Relaxed surfaces of Cu2NiMn3O8 (P4332)

Miller indices refer to the conventional cell with roughly a = 8.2 Å. A slab's termination, or an adsorbate's site, needn't be the most stable one. Unless it was free, the lattice is the bulk crystal's, which may come from another functional.

A (100) slab with CO added as an adsorbate (1 C, 8 Cu, 12 Mn, 4 Ni and 33 O atoms, net moment 28 μB), relaxed in r2SCAN+U with the first 15 atoms held:
58
Lattice="8.2836 0 0 0 8.2836 0 0 0 22.5023" pbc="T T F"
Cu 6.141 6.224 6.611
O 4.92 4.927 6.739
O 5.325 1.167 6.834
O 1.16 5.307 6.837
Mn 5.111 3.036 6.925
O 7.01 3 6.858
Mn 3.002 5.155 6.943
O 3.033 7.018 6.89
Mn 7.219 1.129 6.967
Ni 1.105 7.274 7.016
O 3.185 3.194 7.114
O 7.347 7.469 7.088
O 0.829 1.022 7.151
Cu 8.196 4.228 7.627
Cu 4.186 8.219 7.666
Mn 1.013 1.064 8.992
O 2.916 1.165 8.968
Mn 3.094 3.09 8.997
O 4.966 3.124 9.032
O 3.165 4.983 8.988
Ni 5.162 5.136 9.013
O 7.221 5.362 9.049
Mn 7.268 7.288 9.032
O 7.375 0.915 9.091
O 1.111 2.997 9.067
O 5.351 7.213 9.074
O 0.893 7.447 9.052
Cu 2.111 6.213 9.939
Cu 6.183 2.084 10.07
O 2.92 3.073 10.923
O 0.899 5.057 10.906
O 7.152 7.137 10.934
O 5.117 0.846 11.009
Ni 3.118 1.001 10.983
O 1.056 1.228 10.966
Mn 1 3.15 10.981
O 7.377 3.302 11.014
Mn 7.26 5.203 11.02
O 5.355 5.306 11.039
Mn 5.184 7.235 11.002
O 3.314 7.273 10.974
Cu 4.11 4.109 12.312
Cu 0.103 0.128 12.389
O 0.958 3.353 12.918
O 7.468 5.21 12.856
O 5.103 7.35 12.886
Mn 5.286 1.03 13.034
Mn 1.081 5.298 13.014
O 5.233 2.888 13.099
O 1.283 7.164 13.138
Mn 3.182 7.198 13.08
O 7.118 1.17 13.182
Ni 7.198 3.18 13.158
O 2.972 5.328 13.166
O 3.375 0.801 13.274
Cu 2.171 2.113 13.382
C 7.014 3.436 15.15
O 6.664 3.645 16.199

A (100) slab with CO added as an adsorbate (1 C, 8 Cu, 12 Mn, 4 Ni and 33 O atoms, net moment 28 μB), relaxed in r2SCAN+U with the first 15 atoms held:
58
Lattice="8.2836 0 0 0 8.2836 0 0 0 22.5023" pbc="T T F"
Cu 6.141 6.224 6.611
O 4.92 4.927 6.739
O 5.325 1.167 6.834
O 1.16 5.307 6.837
Mn 5.111 3.036 6.925
O 7.01 3 6.858
Mn 3.002 5.155 6.943
O 3.033 7.018 6.89
Mn 7.219 1.129 6.967
Ni 1.105 7.274 7.016
O 3.185 3.194 7.114
O 7.347 7.469 7.088
O 0.829 1.022 7.151
Cu 8.196 4.228 7.627
Cu 4.186 8.219 7.666
Mn 1.015 1.068 8.991
O 2.913 1.168 8.961
Mn 3.093 3.091 8.994
O 4.965 3.131 9.028
O 3.164 4.983 8.985
Ni 5.159 5.141 9.017
Mn 7.268 7.292 9.036
O 7.374 0.914 9.087
O 1.122 2.997 9.058
O 7.221 5.37 9.053
O 5.35 7.214 9.078
O 0.889 7.447 9.052
Cu 2.096 6.199 9.933
Cu 6.173 2.073 10.052
O 2.925 3.083 10.923
O 0.899 5.047 10.917
O 3.299 7.269 10.944
O 5.103 0.849 10.987
Ni 3.087 1.02 10.993
O 1.036 1.229 10.958
Mn 1.03 3.127 10.984
O 7.388 3.298 10.955
Mn 7.264 5.194 11.016
O 5.353 5.315 11.043
O 7.146 7.139 10.955
Mn 5.16 7.248 11.003
Cu 4.106 4.151 12.305
Cu 8.269 0.052 12.356
O 1.012 3.266 12.884
O 7.461 5.125 12.864
O 5.016 7.404 12.894
Mn 5.188 1.072 13.022
Ni 7.186 3.116 12.979
Mn 1.069 5.24 13.023
Mn 3.096 7.248 13.035
O 3.214 0.903 13.063
O 5.228 2.926 13.093
O 1.206 7.133 13.118
O 7.05 1.162 13.158
O 2.953 5.36 13.159
Cu 2.019 2.056 14.042
C 1.773 2.067 15.798
O 1.614 2.046 16.924

A (100) slab with H2O added as an adsorbate (8 Cu, 2 H, 12 Mn, 4 Ni and 33 O atoms, net moment 28 μB), relaxed in r2SCAN+U with the first 15 atoms held:
59
Lattice="8.2836 0 0 0 8.2836 0 0 0 22.5023" pbc="T T F"
Cu 6.141 6.224 6.611
O 4.92 4.927 6.739
O 5.325 1.167 6.834
O 1.16 5.307 6.837
Mn 5.111 3.036 6.925
O 7.01 3 6.858
Mn 3.002 5.155 6.943
O 3.033 7.018 6.89
Mn 7.219 1.129 6.967
Ni 1.105 7.274 7.016
O 3.185 3.194 7.114
O 7.347 7.469 7.088
O 0.829 1.022 7.151
Cu 8.196 4.228 7.627
Cu 4.186 8.219 7.666
Mn 1.018 1.067 8.991
O 2.918 1.166 8.964
Mn 3.093 3.09 8.995
O 4.963 3.131 9.03
O 3.162 4.98 8.986
Ni 5.159 5.14 9.018
Mn 7.268 7.289 9.034
O 7.376 0.912 9.088
O 1.122 2.997 9.064
O 7.223 5.367 9.054
O 5.349 7.213 9.084
O 0.891 7.445 9.054
Cu 2.093 6.197 9.934
Cu 6.171 2.064 10.04
O 2.923 3.073 10.932
O 0.898 5.046 10.933
O 5.113 0.842 11.005
Ni 3.099 1.008 10.989
O 1.044 1.227 10.955
Mn 1.023 3.126 10.989
O 7.382 3.293 10.951
Mn 7.26 5.192 11.016
O 5.351 5.309 11.042
O 7.146 7.135 10.958
Mn 5.165 7.24 11.01
O 3.3 7.263 10.958
Cu 0.002 0.017 12.312
Cu 4.087 4.115 12.301
O 0.963 3.257 12.898
O 7.443 5.13 12.867
O 5.028 7.383 12.907
Mn 5.182 1.051 13.046
Ni 7.162 3.131 12.969
Mn 1.056 5.219 13.041
Mn 3.104 7.204 13.038
O 3.234 0.863 13.091
O 5.223 2.901 13.093
O 2.946 5.324 13.165
O 1.21 7.113 13.16
O 7.069 1.137 13.25
Cu 1.773 1.732 13.83
H 7.85 1.251 14.477
O 0.32 1.505 15.163
H 0.442 0.738 15.729

A (100) slab with H2O added as an adsorbate (8 Cu, 2 H, 12 Mn, 4 Ni and 33 O atoms, net moment 28 μB), relaxed in r2SCAN+U with the first 15 atoms held:
59
Lattice="8.2836 0 0 0 8.2836 0 0 0 22.5023" pbc="T T F"
Cu 6.141 6.224 6.611
O 4.92 4.927 6.739
O 5.325 1.167 6.834
O 1.16 5.307 6.837
Mn 5.111 3.036 6.925
O 7.01 3 6.858
Mn 3.002 5.155 6.943
O 3.033 7.018 6.89
Mn 7.219 1.129 6.967
Ni 1.105 7.274 7.016
O 3.185 3.194 7.114
O 7.347 7.469 7.088
O 0.829 1.022 7.151
Cu 8.196 4.228 7.627
Cu 4.186 8.219 7.666
Mn 1.016 1.063 8.988
O 2.926 1.162 8.982
Mn 3.097 3.09 8.993
O 4.965 3.133 9.021
O 3.162 4.985 8.984
Ni 5.159 5.147 9.008
Mn 7.268 7.294 9.037
O 7.375 0.916 9.087
O 1.117 2.998 9.064
O 7.218 5.369 9.056
O 5.346 7.24 9.113
O 0.894 7.446 9.056
Cu 2.106 6.206 9.949
Cu 6.159 2.07 10.03
O 2.925 3.066 10.935
O 0.896 5.053 10.937
Ni 3.107 0.992 11.001
O 1.051 1.225 10.961
Mn 1.001 3.143 10.976
O 7.372 3.298 10.963
Mn 7.258 5.195 11.017
O 5.348 5.301 11.037
O 7.154 7.132 10.962
Mn 5.182 7.205 11.038
O 3.318 7.263 10.993
O 5.139 0.853 11.161
Cu 0.07 0.054 12.325
Cu 4.062 4.065 12.329
O 0.902 3.318 12.948
O 7.426 5.149 12.876
O 5.082 7.326 12.933
Mn 5.249 0.98 13.027
Ni 7.152 3.117 12.959
O 7.087 1.136 13.128
O 5.22 2.834 13.102
Mn 1.035 5.255 13.056
Mn 3.141 7.16 13.09
O 3.33 0.783 13.183
O 2.935 5.295 13.198
O 1.244 7.129 13.154
Cu 2.126 2.086 13.392
O 5.378 0.946 15.152
H 6.346 0.874 15.166
H 5.187 1.875 15.34

A (100) slab with H2O added as an adsorbate (8 Cu, 2 H, 12 Mn, 4 Ni and 33 O atoms, net moment 28 μB), relaxed in r2SCAN+U with the first 15 atoms held:
59
Lattice="8.2836 0 0 0 8.2836 0 0 0 22.5023" pbc="T T F"
Cu 6.141 6.224 6.611
O 4.92 4.927 6.739
O 5.325 1.167 6.834
O 1.16 5.307 6.837
Mn 5.111 3.036 6.925
O 7.01 3 6.858
Mn 3.002 5.155 6.943
O 3.033 7.018 6.89
Mn 7.219 1.129 6.967
Ni 1.105 7.274 7.016
O 3.185 3.194 7.114
O 7.347 7.469 7.088
O 0.829 1.022 7.151
Cu 8.196 4.228 7.627
Cu 4.186 8.219 7.666
Mn 1.026 1.066 8.984
O 2.927 1.169 8.959
Mn 3.096 3.094 8.994
O 4.969 3.132 9.033
O 3.163 4.982 8.99
Ni 5.157 5.143 9.028
Mn 7.262 7.281 9.037
O 7.38 0.909 9.094
O 1.127 2.999 9.059
O 7.217 5.359 9.066
O 5.343 7.216 9.102
O 0.89 7.442 9.054
Cu 2.09 6.203 9.941
Cu 6.173 2.063 10.037
O 1.067 1.216 10.939
O 2.934 3.078 10.93
O 0.894 5.055 10.946
O 5.123 0.852 11.037
Ni 3.108 1.02 10.987
Mn 1.036 3.128 10.988
O 7.389 3.277 10.982
Mn 7.259 5.181 11.033
O 7.141 7.127 10.961
Mn 5.157 7.245 11.031
O 3.287 7.275 10.972
O 5.343 5.311 11.062
Cu 0.072 8.271 12.134
Cu 4.106 4.135 12.324
O 0.999 3.245 12.887
O 7.446 5.11 12.885
O 4.983 7.411 12.936
Ni 7.197 3.117 13.017
O 3.17 0.907 13.112
Mn 5.126 1.062 13.08
O 5.243 2.901 13.111
Mn 1.057 5.226 13.069
Mn 3.061 7.221 13.057
O 2.949 5.339 13.181
O 1.191 7.119 13.208
O 7.073 1.065 13.302
Cu 1.722 1.748 13.921
H 7.51 1.128 14.199
O 0.334 1.959 15.133
H 0.516 1.622 16.015

A (100) slab with H2O added as an adsorbate (8 Cu, 2 H, 12 Mn, 4 Ni and 33 O atoms, net moment 28 μB), relaxed in r2SCAN+U with the first 15 atoms held:
59
Lattice="8.2836 0 0 0 8.2836 0 0 0 22.5023" pbc="T T F"
Cu 6.141 6.224 6.611
O 4.92 4.927 6.739
O 5.325 1.167 6.834
O 1.16 5.307 6.837
Mn 5.111 3.036 6.925
O 7.01 3 6.858
Mn 3.002 5.155 6.943
O 3.033 7.018 6.89
Mn 7.219 1.129 6.967
Ni 1.105 7.274 7.016
O 3.185 3.194 7.114
O 7.347 7.469 7.088
O 0.829 1.022 7.151
Cu 8.196 4.228 7.627
Cu 4.186 8.219 7.666
Mn 1.011 1.065 8.992
O 2.915 1.164 8.97
Mn 3.094 3.089 8.996
O 4.965 3.124 9.031
O 3.164 4.982 8.989
Ni 5.16 5.136 9.013
O 7.219 5.367 9.048
Mn 7.266 7.292 9.032
O 7.372 0.916 9.089
O 1.114 2.998 9.062
O 5.347 7.215 9.076
O 0.891 7.448 9.053
Cu 2.108 6.212 9.937
Cu 6.176 2.078 10.074
O 2.918 3.071 10.924
O 0.896 5.059 10.907
O 7.148 7.14 10.936
O 5.11 0.843 11.016
Ni 3.111 0.999 10.987
O 1.049 1.229 10.965
Mn 0.997 3.152 10.976
O 7.377 3.305 10.98
Mn 7.257 5.208 11.013
O 5.354 5.306 11.036
Mn 5.179 7.232 11.005
O 3.31 7.27 10.976
Cu 4.079 4.083 12.318
Cu 0.093 0.128 12.4
O 0.945 3.348 12.912
O 7.459 5.209 12.855
O 5.095 7.341 12.893
Mn 5.275 1.022 13.046
Mn 1.073 5.29 13.019
O 5.216 2.88 13.116
Ni 7.184 3.165 13.093
O 1.273 7.158 13.142
Mn 3.171 7.192 13.08
O 7.107 1.171 13.194
O 2.963 5.322 13.171
O 3.362 0.794 13.277
Cu 2.147 2.1 13.387
H 6.827 4.7 14.884
O 6.923 3.77 15.144
H 6.011 3.461 15.229

A (100) slab (8 Cu, 12 Mn, 4 Ni and 32 O atoms, net moment 28 μB), relaxed in r2SCAN+U with the first 15 atoms held:
56
Lattice="8.2836 0 0 0 8.2836 0 0 0 22.5023" pbc="T T F"
Cu 6.141 6.224 6.611
O 4.92 4.927 6.739
O 5.325 1.167 6.834
O 1.16 5.307 6.837
Mn 5.111 3.036 6.925
O 7.01 3 6.858
Mn 3.002 5.155 6.943
O 3.033 7.018 6.89
Mn 7.219 1.129 6.967
Ni 1.105 7.274 7.016
O 3.185 3.194 7.114
O 7.347 7.469 7.088
O 0.829 1.022 7.151
Cu 8.196 4.228 7.627
Cu 4.186 8.219 7.666
Mn 1.014 1.063 8.992
O 2.917 1.164 8.972
Mn 3.095 3.09 8.997
O 4.964 3.126 9.031
O 3.163 4.982 8.989
Ni 5.159 5.14 9.014
O 7.221 5.37 9.044
Mn 7.267 7.291 9.033
O 7.374 0.914 9.09
O 1.118 2.998 9.061
O 5.349 7.217 9.077
O 0.893 7.446 9.053
Cu 2.106 6.208 9.944
Cu 6.165 2.065 10.058
O 2.919 3.072 10.929
O 0.895 5.055 10.914
O 7.151 7.138 10.943
O 5.108 0.841 11.021
Ni 3.11 0.996 10.99
O 1.049 1.228 10.961
Mn 1.001 3.15 10.971
O 7.376 3.305 10.953
Mn 7.254 5.206 11.012
O 5.354 5.307 11.032
Mn 5.176 7.231 11.009
O 3.308 7.266 10.977
Cu 4.071 4.071 12.35
Cu 0.077 0.097 12.388
O 0.924 3.328 12.916
O 7.439 5.165 12.854
O 5.087 7.338 12.892
Ni 7.165 3.137 12.989
Mn 1.051 5.273 13.035
Mn 5.267 1.015 13.061
O 5.237 2.879 13.114
O 1.26 7.142 13.136
Mn 3.161 7.179 13.082
O 7.109 1.171 13.172
O 2.943 5.309 13.176
O 3.353 0.787 13.272
Cu 2.133 2.086 13.391
